Relaxed point defects in PdS (P42/m)

Each is one defect in a periodic cell, named by the atoms that it adds and removes. Nearby atoms may have rearranged, and its site needn't be the most stable one. Unless it was free, the lattice is the bulk crystal's, which may come from another functional.

One interstitial Zn atom (Pd72S72Zn, charge +2), relaxed in r2SCAN:
145
Lattice="6.4741 -12.9482 0 12.9482 0 -6.6358 0 6.4741 13.2716" pbc="T T T"
S 14.188 -4.491 -5.114
S 11.678 -1.997 -5.098
S 17.396 -11.688 -4.804
S 14.934 -7.725 -4.831
Pd 12.893 -0.006 -4.76
Pd 17.745 -9.908 -3.309
Pd 14.618 -9.509 -3.32
Pd 9.717 -6.467 -3.323
Pd 16.18 -6.474 -3.319
Pd 11.277 -3.445 -3.306
Pd 14.613 -3.089 -3.261
Pd 8.145 -3.03 -3.315
Pd 9.699 0.004 -3.299
S 10.961 -11.685 -1.823
S 8.466 -7.711 -1.812
S 14.941 -7.729 -1.802
S 10.961 -5.232 -1.8
S 8.466 -1.25 -1.787
S 10.961 1.251 -1.791
Pd 12.945 -6.487 -1.654
Pd 6.472 -6.469 -1.65
Pd 6.48 0.007 -1.647
Pd 12.956 -0.001 -1.649
S 14.204 -10.952 -1.511
S 11.691 -8.474 -1.519
S 18.176 -8.456 -1.517
S 7.736 -4.49 -1.521
S 14.19 -4.508 -1.479
S 5.266 -2.006 -1.522
S 11.698 -1.995 -1.503
Pd 9.533 -11.141 -0.006
Pd 6.445 -9.687 -0.003
Pd 12.944 -9.713 -0.001
Pd 19.42 -9.712 -0.005
Pd 9.915 -8.12 -0.004
Pd 16.391 -8.139 -0.004
Pd 3.025 -4.82 0.003
Pd 9.516 -4.813 -0.004
Pd 15.988 -4.821 0.004
Pd 6.504 -3.253 0.001
Pd 12.948 -3.241 0.015
Pd 3.506 -1.77 0.002
Pd 9.917 -1.655 0.01
Zn 1.52 -0.107 0.002
Pd 9.511 1.661 0.005
S 5.209 -8.454 1.52
S 11.695 -8.464 1.512
S 18.17 -8.471 1.511
S 7.738 -4.491 1.519
S 14.207 -4.486 1.527
S 5.267 -2.008 1.524
S 11.694 -1.997 1.521
S 7.728 1.996 1.515
S 7.688 -10.901 1.556
Pd 6.475 0.009 1.65
Pd 6.468 -6.47 1.667
Pd 12.948 -6.474 1.656
Pd 12.941 -0.014 1.655
S 8.467 -7.708 1.804
S 14.937 -7.732 1.792
S 4.476 -5.221 1.802
S 10.963 -5.22 1.795
S 17.439 -5.226 1.794
S 14.943 -1.255 1.817
S 8.467 -1.24 1.805
S 10.956 1.241 1.804
S 4.483 1.265 1.815
S 2.054 -1.319 1.925
Pd 11.281 -9.904 3.323
Pd 8.157 -9.477 3.34
Pd 9.72 -6.462 3.312
Pd 16.176 -6.476 3.302
Pd 4.808 -3.443 3.322
Pd 11.282 -3.443 3.316
Pd 8.146 -3.028 3.314
Pd 14.625 -3.035 3.329
Pd 9.71 0 3.322
Pd 11.277 3.025 3.314
Pd 8.148 3.44 3.316
Pd 3.261 0.007 3.358
S 8.478 -7.699 4.837
S 14.942 -7.721 4.831
S 4.48 -5.227 4.83
S 10.965 -5.223 4.827
S 17.396 -5.216 4.804
S 8.465 -1.247 4.833
S 14.936 -1.25 4.842
S 10.956 1.247 4.836
S 2.002 -1.263 4.875
S 4.499 1.27 4.851
Pd 6.479 -6.466 4.983
Pd 12.955 -6.473 4.979
Pd 6.48 0.004 4.98
Pd 12.944 -0.005 4.975
S 11.711 -8.461 5.117
S 7.723 -4.474 5.111
S 14.2 -4.482 5.127
S 5.224 -1.988 5.126
S 11.695 -1.995 5.117
S 1.259 2 5.123
S 7.734 1.995 5.121
S 14.185 1.984 5.124
S 11.678 4.478 5.105
Pd 9.928 -8.136 6.621
Pd 9.508 -4.808 6.616
Pd 15.982 -4.826 6.637
Pd 6.477 -3.235 6.632
Pd 12.947 -3.237 6.633
Pd 9.914 -1.656 6.628
Pd 16.378 -1.656 6.64
Pd 3.035 1.662 6.64
Pd 9.513 1.669 6.637
Pd 6.485 3.239 6.634
Pd 12.95 3.26 6.641
Pd 9.909 4.826 6.642
Pd 3.448 -1.666 6.66
S 7.734 -4.479 8.135
S 14.198 -4.482 8.147
S 11.694 -1.99 8.141
S 1.237 1.964 8.127
S 5.23 4.478 8.146
S 5.238 -1.988 8.154
S 7.731 1.999 8.152
Pd 6.481 -6.479 8.286
Pd 12.948 -6.473 8.288
Pd 6.476 0.01 8.295
Pd 12.942 -0.003 8.281
S 8.476 -7.741 8.403
S 10.966 -5.208 8.408
S 8.473 -1.224 8.422
S 4.479 1.248 8.443
S 10.96 1.255 8.435
S 8.462 5.232 8.447
Pd 9.739 -6.471 9.912
Pd 4.798 -3.435 9.945
Pd 11.28 -3.434 9.939
Pd 8.155 -3.004 9.919
Pd 1.663 3.384 9.905
Pd 3.233 0.002 9.963
Pd 4.812 3.031 9.952
Pd 6.423 -6.48 11.398
S 2.053 5.157 11.351
S 4.478 1.255 11.473
S 7.687 -4.424 11.707
S 5.205 -1.978 11.75
